Relaxed surfaces of Co4MnCrGaSn (P4/mmm)

Miller indices refer to the conventional cell with roughly a = 4.1 Å, c = 5.9 Å. A slab's termination, or an adsorbate's site, needn't be the most stable one. Unless it was free, the lattice is the bulk crystal's, which may come from another functional.

A (100) slab (12 Co, 3 Cr, 3 Ga, 3 Mn and 3 Sn atoms, net moment 29.2 μB), relaxed in r2SCAN with the first 8 atoms held:
24
Lattice="4.1138 0 0 0 5.8191 0 0 0 24.5646" pbc="T T F"
Ga 0 0 11.254
Co 2.057 1.367 11.254
Mn 0 2.91 11.254
Co 2.057 4.452 11.254
Cr 2.057 0 13.311
Co 0 1.367 13.311
Sn 2.057 2.91 13.311
Co 0 4.452 13.311
Co 2.057 1.352 7.091
Co 2.057 4.467 7.091
Ga 0 0 7.21
Mn 0 2.91 7.17
Cr 2.057 0 9.171
Co 0 1.379 9.219
Sn 2.057 2.91 9.179
Co 0 4.44 9.219
Ga 0 0 15.34
Co 2.057 1.412 15.391
Mn 0 2.91 15.396
Co 2.057 4.407 15.391
Cr 2.057 0 17.278
Co 0 1.343 17.417
Co 0 4.476 17.417
Sn 2.057 2.91 17.627

A (112) slab (20 Co, 5 Cr, 5 Ga, 5 Mn and 5 Sn atoms, net moment 48.3 μB), relaxed in r2SCAN:
40
Lattice="5.8178 0 0 0 8.2286 0 0 0 22.6326" pbc="T T F"
Sn 2.909 2.037 6.964
Co 1.426 8.189 7.078
Co 4.392 8.189 7.078
Ga 2.909 6.242 7.215
Mn 0 2.164 7.275
Cr 0 6.111 7.259
Co 1.558 4.184 7.364
Co 4.26 4.184 7.364
Mn 2.909 0.019 9.216
Co 1.476 6.098 9.216
Co 4.342 6.098 9.216
Sn 0 0.024 9.255
Co 1.524 2.158 9.278
Co 4.294 2.158 9.278
Ga 0 4.113 9.289
Cr 2.909 4.1 9.252
Co 1.482 4.055 11.239
Co 4.336 4.055 11.239
Cr 0 2.059 11.316
Ga 2.909 2.059 11.316
Mn 0 6.173 11.316
Sn 2.909 6.173 11.316
Co 1.482 0.062 11.394
Co 4.336 0.062 11.394
Ga 0 0.004 13.343
Cr 2.909 0.017 13.38
Co 1.524 1.959 13.354
Co 4.294 1.959 13.354
Sn 0 4.093 13.378
Mn 2.909 4.098 13.416
Co 1.476 6.248 13.416
Co 4.342 6.248 13.416
Co 1.558 8.162 15.269
Co 4.26 8.162 15.269
Mn 0 1.953 15.357
Ga 2.909 6.104 15.418
Cr 0 6.235 15.373
Co 1.426 4.156 15.554
Co 4.392 4.156 15.554
Sn 2.909 2.08 15.669

A (001) slab (8 Co, 2 Cr, 2 Ga, 2 Mn and 2 Sn atoms, net moment 15.8 μB), relaxed in r2SCAN with the first 8 atoms held:
16
Lattice="4.1138 0 0 0 4.1138 0 0 0 24.3758" pbc="T T F"
Co 2.057 0 9.874
Co 0 2.057 9.874
Mn 0 0 11.417
Sn 2.057 2.057 11.417
Co 2.057 0 12.959
Co 0 2.057 12.959
Ga 0 0 14.326
Cr 2.057 2.057 14.326
Co 2.057 0 7.156
Co 0 2.057 7.156
Cr 2.057 2.057 8.373
Ga 0 0 8.537
Co 2.057 0 15.716
Co 0 2.057 15.716
Mn 0 0 17.141
Sn 2.057 2.057 17.311

A (111) slab (32 Co, 8 Cr, 8 Ga, 8 Mn and 8 Sn atoms, net moment 84.1 μB), relaxed in r2SCAN:
64
Lattice="5.8178 0 0 0 13.0114 0 0 0 24.6877" pbc="T T F"
Cr 0 11.782 7.149
Ga 2.909 11.735 7.34
Co 1.452 9.837 7.787
Co 4.366 9.837 7.787
Co 1.597 3.583 7.92
Co 4.221 3.583 7.92
Sn 0 1.429 8.227
Sn 2.909 7.754 8.237
Mn 0 7.849 8.44
Mn 2.909 1.386 8.482
Co 1.484 5.669 8.959
Co 4.334 5.669 8.959
Co 1.42 12.398 9.088
Co 4.398 12.398 9.088
Ga 0 10.436 9.705
Cr 2.909 10.426 9.706
Cr 0 3.885 9.848
Ga 2.909 3.879 9.96
Co 1.496 8.539 10.348
Co 4.322 8.539 10.348
Co 1.409 2.016 10.433
Co 4.409 2.016 10.433
Sn 0 6.519 10.963
Mn 2.909 6.491 10.982
Mn 0 0.03 11.059
Sn 2.909 0.019 11.072
Co 1.456 10.988 11.614
Co 4.362 10.988 11.614
Co 1.423 4.515 11.733
Co 4.395 4.515 11.733
Cr 0 9.104 12.291
Ga 2.909 9.116 12.293
Ga 0 2.597 12.395
Cr 2.909 2.609 12.397
Co 1.486 7.198 12.955
Co 4.332 7.198 12.955
Co 1.453 0.725 13.074
Co 4.365 0.725 13.074
Sn 0 11.694 13.616
Mn 2.909 11.683 13.628
Mn 0 5.222 13.705
Sn 2.909 5.194 13.725
Co 1.413 3.174 14.34
Co 4.405 3.174 14.34
Co 1.5 9.697 14.255
Co 4.318 9.697 14.255
Ga 0 7.834 14.727
Cr 2.909 7.828 14.84
Cr 0 1.287 14.982
Ga 2.909 1.277 14.983
Co 1.489 12.326 15.599
Co 4.329 12.326 15.599
Co 1.425 6.044 15.729
Co 4.393 6.044 15.729
Mn 2.909 3.864 16.248
Mn 0 10.327 16.206
Sn 0 3.959 16.451
Sn 2.909 10.284 16.461
Co 1.312 8.13 16.768
Co 4.506 8.13 16.768
Co 1.457 1.876 16.901
Co 4.361 1.876 16.901
Ga 0 12.989 17.347
Cr 2.909 12.942 17.539

A (113) slab (28 Co, 7 Cr, 7 Ga, 7 Mn and 7 Sn atoms, net moment 71.5 μB), relaxed in r2SCAN with the first 20 atoms held:
56
Lattice="5.8178 0 0 2.9089 10.489 0 0 0 25.1004" pbc="T T F"
Ga 2.909 8.877 10.698
Cr 5.818 8.877 10.698
Co 1.454 0.357 11.029
Co 4.363 0.357 11.029
Mn 2.909 2.422 11.505
Sn 5.818 2.422 11.505
Co 1.454 4.488 11.981
Co 4.363 4.488 11.981
Cr 2.909 6.457 12.312
Ga 5.818 6.457 12.312
Co 4.363 8.425 12.642
Co 7.272 8.425 12.642
Sn 2.909 0.002 13.119
Mn 5.818 0.002 13.119
Co 1.454 2.068 13.595
Co 4.363 2.068 13.595
Ga 2.909 4.037 13.926
Cr 5.818 4.037 13.926
Co 4.363 6.005 14.256
Co 7.272 6.005 14.256
Co 1.382 0.869 7.235
Co 4.436 0.869 7.235
Cr 2.909 3.051 7.47
Ga 5.818 3.086 7.492
Co 4.394 5.148 7.748
Co 7.242 5.148 7.748
Sn 5.818 7.341 8.141
Mn 2.909 7.273 8.334
Co 4.316 9.429 8.644
Co 7.32 9.429 8.644
Ga 2.909 0.817 9.167
Cr 5.818 0.829 9.193
Co 1.453 2.76 9.436
Co 4.365 2.76 9.436
Sn 2.909 4.853 9.864
Mn 5.818 4.851 9.863
Co 4.393 6.92 10.332
Co 7.242 6.92 10.332
Sn 2.909 8.061 14.739
Mn 5.818 8.053 14.741
Co 4.364 10.133 15.185
Co 7.272 10.133 15.185
Cr 2.909 1.613 15.548
Ga 5.818 1.608 15.526
Co 1.464 3.581 15.888
Co 4.354 3.581 15.888
Mn 2.909 5.632 16.279
Sn 5.818 5.624 16.427
Co 4.374 7.713 16.853
Co 7.262 7.713 16.853
Cr 2.909 9.722 17.084
Ga 5.818 9.701 17.103
Co 1.485 1.164 17.505
Co 4.333 1.164 17.505
Mn 5.818 3.121 17.853
Sn 2.909 3.254 18.032
